Relaxed structures from a DFT study of the aqueous equilibrium [Ce(NH3)(H2O)8]⁴⁺ ⇌ [Ce(NH3)(OH)(H2O)7]³⁺ + H⁺

They can include metastable forms and fragments. Learned potentials proposed many of the starting structures.

A dissolved species (1 Ce, 19 H, 1 N and 8 O atoms, charge +4, singlet), relaxed in B3LYP-D4 in a continuum of water:
29
pbc="F F F"
Ce 0.07 -0.081 0.041
N -1.719 1.67 -0.047
H -1.42 2.432 -0.663
H -2.611 1.307 -0.398
H -1.885 2.067 0.882
O 1.38 1.431 -1.352
O -1.988 -1.376 -0.15
O -0.85 0.125 -2.257
O -0.823 -0.078 2.301
O 0.819 1.915 1.27
O 0.235 -2.303 1.084
O 2.311 -0.345 0.966
O 1.228 -1.561 -1.545
H -0.079 -3.064 0.566
H 0.489 2.14 2.156
H 1.621 -2.375 -1.187
H 2.333 1.51 -1.177
H -2.688 -1.138 -0.781
H -0.626 -0.644 -2.809
H 2.778 0.483 1.17
H -1.202 -0.91 2.63
H 1.089 -2.562 1.469
H -1.308 0.648 2.73
H 1.273 1.343 -2.314
H -2.432 -1.646 0.672
H -1.781 0.326 -2.451
H 1.91 -1.146 -2.1
H 2.942 -0.922 0.502
H 0.932 2.754 0.792

A dissolved species (1 Ce, 21 H, 1 N and 9 O atoms, charge +4, singlet), relaxed in B3LYP-D4 in a continuum of water:
32
pbc="F F F"
Ce -0.025 -0.016 -0.001
N -1.062 1.922 1.215
H -0.496 2.173 2.029
H -1.121 2.739 0.601
H -2.009 1.7 1.536
O -0.746 -0.53 2.367
O 0.062 1.463 -2.051
O -0.228 -1.455 -2.039
O 1.801 -0.034 1.704
O 0.74 -2.334 0.493
O -2.2 0.637 -1.017
O 1.497 2.005 0.083
O -1.941 -1.646 0.188
O 2.157 -0.397 -1.199
H -1.703 -0.478 2.531
H -0.499 -1.438 2.616
H 0.958 1.659 -2.374
H -0.411 1.097 -2.817
H -1.037 -1.288 -2.552
H 0.512 -1.31 -2.653
H 1.69 -0.548 2.521
H 2.696 -0.231 1.38
H 1.661 -2.46 0.773
H 0.584 -2.968 -0.227
H -2.33 1.537 -1.361
H -3.006 0.413 -0.521
H 1.206 2.865 -0.263
H 1.888 2.176 0.955
H -1.762 -2.409 0.762
H -2.302 -2.016 -0.635
H 2.759 0.358 -1.086
H 2.667 -1.188 -0.959

A dissolved species (1 Ce, 17 H, 1 N and 7 O atoms, charge +4, singlet), relaxed in B3LYP-D4 in a continuum of water:
26
pbc="F F F"
Ce -0.058 0.151 -0.042
N 0.975 -1.942 -0.906
H 0.682 -2.116 -1.872
H 0.686 -2.746 -0.34
H 1.997 -1.884 -0.885
O 2.106 0.793 -0.896
O -1.35 -0.189 1.982
O -1.961 1.623 -0.323
O 1.438 -0.805 1.6
O 0.552 2.106 1.231
O -1.825 -1.36 -0.64
O -0.216 0.548 -2.405
H 1.244 -1.672 1.999
H -2.127 -2.036 -0.008
H -2 2.415 0.241
H 2.18 1.6 -1.435
H 0.171 2.219 2.119
H 0.4 0.165 -3.053
H -0.887 -0.163 2.837
H -2.843 1.212 -0.291
H 2.859 0.793 -0.279
H 1.673 -0.212 2.336
H -1.92 -1.732 -1.533
H -1.098 0.557 -2.816
H 1.492 2.351 1.29
H -2.169 0.325 2.089

A dissolved species (1 Ce, 19 H, 1 N and 8 O atoms, charge +4, singlet), relaxed in B3LYP-D4 in a continuum of water:
29
pbc="F F F"
Ce 0.068 -0.089 0.039
N -1.68 1.703 -0.14
H -1.34 2.451 -0.752
H -2.566 1.358 -0.518
H -1.868 2.114 0.779
O 1.413 1.355 -1.394
O -2.058 -1.288 -0.047
O -0.857 0.002 -2.244
O -0.8 -0.009 2.313
O 0.826 1.953 1.199
O 0.207 -2.291 1.111
O 2.298 -0.351 1.013
O 1.244 -1.614 -1.486
H -0.185 -3.051 0.648
H 0.464 2.229 2.057
H 1.932 -1.222 -2.052
H 2.362 1.437 -1.195
H -2.739 -1.093 -0.712
H -0.634 -0.78 -2.778
H 2.747 0.481 1.241
H -1.161 -0.835 2.677
H 1.066 -2.586 1.458
H -1.324 0.72 2.686
H 1.336 1.224 -2.354
H -2.522 -1.481 0.785
H -1.778 0.223 -2.463
H 1.631 -2.419 -1.1
H 2.945 -0.906 0.546
H 0.973 2.765 0.684

A dissolved species (1 Ce, 19 H, 1 N and 8 O atoms, charge +4, singlet), relaxed in B3LYP-D4 in a continuum of water:
29
pbc="F F F"
Ce 0.009 0.019 -0.017
N 2.125 1.131 0.699
H 1.984 2.124 0.901
H 2.855 1.049 -0.014
H 2.464 0.673 1.55
O 1.277 0.561 -2.025
O -1.437 0.436 -1.971
O -0.019 -1.651 1.774
O 1.918 -1.516 -0.189
O -0.182 1.087 2.212
O -2.348 -0.124 0.643
O -0.729 -2.07 -1.074
O -0.344 2.428 -0.288
H -2.087 1.155 -1.896
H -0.078 2.05 2.29
H 2.179 -1.844 -1.067
H -2.974 -0.49 -0.005
H 0.777 0.538 -2.858
H -0.234 -2.88 -0.862
H -1.131 2.805 0.141
H -0.292 -1.431 2.68
H -2.528 -0.578 1.484
H 2.182 0.265 -2.22
H -0.434 -2.505 1.561
H -1.671 -2.296 -0.989
H -0.983 0.867 2.718
H 1.918 -2.283 0.408
H -0.32 2.788 -1.191
H -1.896 -0.309 -2.395

A dissolved species (1 Ce, 17 H, 1 N and 7 O atoms, charge +4, singlet), relaxed in B3LYP-D4 in a continuum of water:
26
pbc="F F F"
Ce 0.031 0.039 -0.007
N -1.063 -2.198 -0.099
H -1.801 -2.27 0.607
H -0.384 -2.947 0.065
H -1.492 -2.345 -1.019
O -0.404 2.261 0.854
O -0.194 1.344 -2.021
O 2.181 1.115 -0.062
O -0.856 -0.294 2.207
O -2.351 0.345 -0.331
O 1.079 -1.275 -1.737
O 1.533 -1.437 1.19
H -1.258 2.68 0.646
H 0.282 2.941 0.733
H -0.277 2.309 -1.936
H 0.433 1.176 -2.746
H 2.254 2.037 -0.363
H 2.775 1.015 0.703
H -0.973 0.491 2.77
H -0.594 -1.029 2.788
H -2.918 0.405 0.458
H -2.632 1.055 -0.935
H 0.571 -1.567 -2.514
H 1.922 -0.921 -2.073
H 2.337 -1.736 0.73
H 1.799 -1.191 2.093

A dissolved species (1 Ce, 19 H, 1 N and 8 O atoms, charge +4, singlet), relaxed in B3LYP-D4 in a continuum of water:
29
pbc="F F F"
Ce 0.012 0.007 -0.005
N -2.265 0.835 -0.615
H -2.997 0.309 -0.131
H -2.381 1.827 -0.394
H -2.401 0.71 -1.622
O 1.147 -0.122 2.188
O 2.376 0.603 -0.26
O 1.205 -2.126 0.084
O 0.481 -0.606 -2.324
O -1.498 -0.664 1.784
O -0.37 2.059 1.285
O -1.447 -1.836 -0.773
O 0.124 1.993 -1.488
H 1.499 0.705 2.559
H 1.839 -0.793 2.315
H 2.721 0.613 -1.17
H 3.021 0.108 0.273
H 0.739 -2.926 0.382
H 2.108 -2.177 0.439
H 1.109 -1.335 -2.465
H 0.667 0.061 -3.006
H -2.304 -1.197 1.682
H -1.067 -0.941 2.61
H -0.633 1.947 2.215
H 0.345 2.719 1.278
H -1.196 -2.235 -1.623
H -1.603 -2.573 -0.157
H -0.215 2.844 -1.163
H 0.984 2.189 -1.898

A dissolved species (1 Ce, 19 H, 1 N and 8 O atoms, charge +4, singlet), relaxed in B3LYP-D4 in a continuum of water:
29
pbc="F F F"
Ce -0.013 0.022 -0.001
N -1.047 0.091 -2.277
H -0.407 -0.248 -3
H -1.882 -0.504 -2.283
H -1.337 1.041 -2.525
O 0.934 -1.723 1.462
O 0.534 2.175 -1
O 1.927 -0.337 -1.43
O 1.986 1.029 1.054
O -0.073 -2.227 -1.07
O -1.937 -1.293 0.707
O -0.593 0.663 2.3
O -1.999 1.476 0.019
H 1.71 -1.457 1.986
H 0.308 -2.126 2.088
H -0.102 2.803 -1.383
H 1.194 2.695 -0.511
H 2.424 -1.167 -1.328
H 2.582 0.375 -1.53
H 2.848 0.616 0.874
H 1.967 1.219 2.007
H 0.395 -2.881 -0.522
H 0.253 -2.36 -1.976
H -2.242 -1.228 1.628
H -1.995 -2.228 0.447
H -0.813 1.597 2.463
H -0.002 0.385 3.02
H -2.759 1.176 0.545
H -1.864 2.414 0.239

A dissolved species with 12 outer waters (1 Ce, 43 H, 1 N and 20 O atoms, charge +4, singlet), relaxed in B3LYP-D4 in a continuum of water:
65
pbc="F F F"
Ce -1.098 0.343 0.224
N -2.615 2.294 -0.263
H -2.108 3.019 -0.776
H -3.416 2.005 -0.826
H -2.958 2.706 0.607
O 0.372 1.575 -1.195
O -3.395 -0.509 0.068
O -1.938 0.273 -2.127
O -2.262 0.809 2.364
O -0.358 2.437 1.352
O -1.193 -1.685 1.536
O 1.133 0.048 1.367
O 0.128 -1.322 -1.076
H -0.65 -2.455 1.238
H -0.084 2.281 2.275
H 1.065 -1.066 -1.278
H 1.271 1.734 -0.789
H -3.507 -1.204 -0.625
H -1.217 0.331 -2.8
H 1.754 0.743 1.03
H -2.931 0.135 2.637
H -1.138 -1.659 2.533
H -1.614 0.889 3.093
H 0.494 1.284 -2.135
H -3.763 -0.862 0.912
H -2.404 -0.577 -2.303
H 0.185 -2.22 -0.673
H 1.618 -0.806 1.242
H 0.263 3.115 0.99
O 0.156 0.9 3.798
H 0.719 0.542 3.074
H 0.752 1.29 4.455
O -1.024 -1.589 4.206
H -0.416 -2.256 4.559
H -0.544 -0.734 4.282
O 2.755 -1.007 -1.705
H 2.624 -1.261 -2.645
H 3.338 -0.217 -1.718
O 0.26 0.645 -3.702
H 0.837 -0.108 -3.98
H 0.208 1.246 -4.46
O 1.911 -1.481 -4.311
H 2.502 -1.384 -5.075
H 1.444 -2.32 -4.459
O 2.626 1.953 0.158
H 2.513 2.91 0.33
H 3.407 1.818 -0.426
O -4.176 -1.105 2.615
H -5.075 -0.908 2.922
H -3.94 -1.955 3.019
O 4.517 1.19 -1.651
H 5.428 0.982 -1.39
H 4.598 1.725 -2.457
O -3.37 -2.074 -2.145
H -4.172 -2.208 -2.673
H -2.906 -2.927 -2.148
O 0.412 -3.551 0.448
H 1.346 -3.313 0.661
H 0.372 -4.507 0.299
O 2.677 -2.149 0.789
H 3.525 -2.271 1.242
H 2.886 -1.857 -0.129
O 1.414 4.385 0.576
H 1.209 4.891 -0.226
H 1.552 5.051 1.269

A dissolved species with 12 outer waters (1 Ce, 43 H, 1 N and 20 O atoms, charge +4, singlet), relaxed in B3LYP-D4 in a continuum of water:
65
pbc="F F F"
Ce -0.774 0.651 -0.319
N -2.606 2.307 -0.909
H -2.221 3.143 -1.353
H -3.341 1.932 -1.513
H -3.046 2.596 -0.033
O 0.315 2.261 -1.806
O -2.88 -0.523 -0.363
O -1.419 0.217 -2.658
O -1.832 0.71 1.875
O -0.522 2.822 0.869
O -0.443 -1.505 0.707
O 1.358 0.786 0.817
O 0.851 -0.698 -1.618
H -0.439 -2.291 0.095
H -0.28 2.7 1.817
H 1.224 -0.246 -2.41
H 0.863 2.977 -1.403
H -3.337 -0.934 -1.151
H -1.404 -0.753 -2.897
H 1.873 1.581 1.1
H -2.292 -0.105 2.18
H 0.26 -1.653 1.389
H -1.283 1.073 2.616
H 0.827 1.872 -2.555
H -3.139 -1.029 0.44
H -2.255 0.559 -3.01
H 1.607 -1.042 -1.099
H 2.008 0.076 0.628
H 0.144 3.446 0.494
O -1.541 -2.404 -3.188
H -1.101 -2.9 -2.45
H -1.193 -2.769 -4.015
O 1.668 0.859 -3.717
H 2.603 1.045 -3.901
H 1.249 0.734 -4.583
O -0.129 2.016 3.465
H -0.397 2.487 4.268
H 0.661 1.473 3.705
O 1.543 -1.926 2.515
H 1.724 -1.15 3.099
H 1.531 -2.708 3.088
O -3.31 -1.568 2.14
H -2.904 -2.415 2.383
H -4.182 -1.564 2.566
O 2.041 0.391 3.941
H 2.283 0.279 4.875
H 2.813 0.818 3.532
O 2.255 -3.935 -1.179
H 2.557 -3.103 -0.751
H 2.616 -3.903 -2.078
O 1.51 4.173 -0.327
H 1.619 5.126 -0.458
H 2.189 3.882 0.324
O -4.065 -1.656 -2.456
H -4.657 -2.38 -2.2
H -3.266 -2.089 -2.836
O -0.412 -3.575 -1.015
H 0.557 -3.781 -1.121
H -0.827 -4.396 -0.709
O 2.833 -1.527 0.182
H 3.792 -1.393 0.23
H 2.538 -1.818 1.081
O 2.928 2.871 1.602
H 2.777 3.194 2.505
H 3.878 2.679 1.553

A dissolved species with 12 outer waters (1 Ce, 41 H, 1 N and 19 O atoms, charge +4, singlet), relaxed in B3LYP-D4 in a continuum of water:
62
pbc="F F F"
Ce 0.892 -0.406 0.243
N 1.823 -2.739 -0.058
H 1.289 -3.279 -0.744
H 1.782 -3.236 0.835
H 2.804 -2.718 -0.355
O 2.167 1.351 -0.733
O 0.178 -1.557 2.237
O -0.842 1.162 -0.433
O 2.943 -0.535 1.448
O 0.825 1.204 2.06
O -1 -1.75 -0.221
O 1.149 -0.918 -2.107
H 3.714 -1.056 1.086
H -1.694 -1.755 0.484
H -0.731 2.112 -0.163
H 2.014 1.659 -1.676
H -0.082 1.491 2.342
H 0.826 -1.81 -2.433
H 0.728 -1.375 3.037
H -1.775 0.924 -0.164
H 2.21 2.167 -0.172
H 2.828 -0.762 2.404
H -1.446 -1.657 -1.118
H 0.683 -0.265 -2.663
H 1.309 2.035 1.83
H -0.779 -1.45 2.443
O -0.798 0.948 -3.184
H -1.405 1.495 -3.706
H -0.944 1.19 -2.239
O 1.74 2.168 -3.224
H 0.815 1.868 -3.367
H 1.711 3.135 -3.287
O -2.091 -1.517 -2.611
H -1.693 -0.681 -2.94
H -3.032 -1.303 -2.418
O 2.167 -1.1 4.014
H 2.165 -0.347 4.627
H 2.518 -1.848 4.523
O -3.363 0.615 0.297
H -3.872 0.163 -0.419
H -3.867 1.412 0.522
O -0.756 3.678 0.558
H -1.19 3.372 1.386
H -1.332 4.359 0.18
O -1.632 2.167 2.71
H -1.792 2.431 3.63
H -2.358 1.561 2.485
O -4.612 -0.766 -1.728
H -5.167 -0.252 -2.337
H -5.18 -1.492 -1.423
O 1.913 3.43 0.963
H 2.479 4.147 1.288
H 1.017 3.806 0.795
O 0.117 -3.227 -2.872
H -0.797 -2.88 -2.945
H 0.352 -3.532 -3.762
O 4.886 -1.969 0.33
H 5.601 -1.431 -0.046
H 5.332 -2.591 0.928
O -2.533 -1.345 1.994
H -2.974 -0.582 1.548
H -3.239 -1.921 2.323
